Relaxed structures: Mn6Ge2P

In Mn6Ge2P, one Ge atom in 6 was replaced by Ga or In. All runs used one cell of 27 atoms, in which the atoms and the lattice relaxed.

Mn6Ge2P (P-62m), spin-polarized, relaxed in PBEsol:
{"group": "P-62m", "cell": {"a": 6.319, "c": 3.097}, "sites": [["Ge", "2c", "1/3", "2/3", 0], ["Mn", "3f", 0, 0.7524, 0], ["Mn", "3g", 0, 0.3894, 0.5], ["P", "1b", 0, 0, 0.5]]}

Ga substituting for Ge in Mn6Ge2P (P-62m), 1 in 6, spin-polarized, relaxed in PBEsol:
{"group": "R3", "cell": {"a": 11.088, "c": 9.025}, "sites": [["Ga", "3a", 0, 0, 0.999], ["Ge", "3a", 0, 0, 0.326], ["Ge", "3a", 0, 0, 0.6751], ["Ge", "9b", 0.0007, 0.3348, 0], ["Mn", "9b", 0.0803, 0.5827, 0.6664], ["Mn", "9b", 0.0834, 0.8339, 0.3301], ["Mn", "9b", 0.0834, 0.5831, 0.3369], ["Mn", "9b", 0.1989, 0.0725, 0.4999], ["Mn", "9b", 0.2016, 0.4593, 0.5021], ["Mn", "9b", 0.2032, 0.4605, 0.8314], ["P", "9b", 0.0012, 0.6705, 0.5]]}

In substituting for Ge in Mn6Ge2P (P-62m), 1 in 6, spin-polarized, relaxed in PBEsol:
{"group": "R3", "cell": {"a": 11.17, "c": 9.103}, "sites": [["Ge", "3a", 0, 0, 0.3231], ["Ge", "3a", 0, 0, 0.6775], ["Ge", "9b", 0.0001, 0.3337, 0.3331], ["In", "3a", 0, 0, 0.9983], ["Mn", "9b", 0.0719, 0.5803, 0.668], ["Mn", "9b", 0.0829, 0.834, 0.6739], ["Mn", "9b", 0.0841, 0.5823, 0.992], ["Mn", "9b", 0.1958, 0.0707, 0.4992], ["Mn", "9b", 0.1963, 0.4507, 0.4972], ["Mn", "9b", 0.1991, 0.4525, 0.8367], ["P", "9b", 0.0041, 0.676, 0.5003]]}
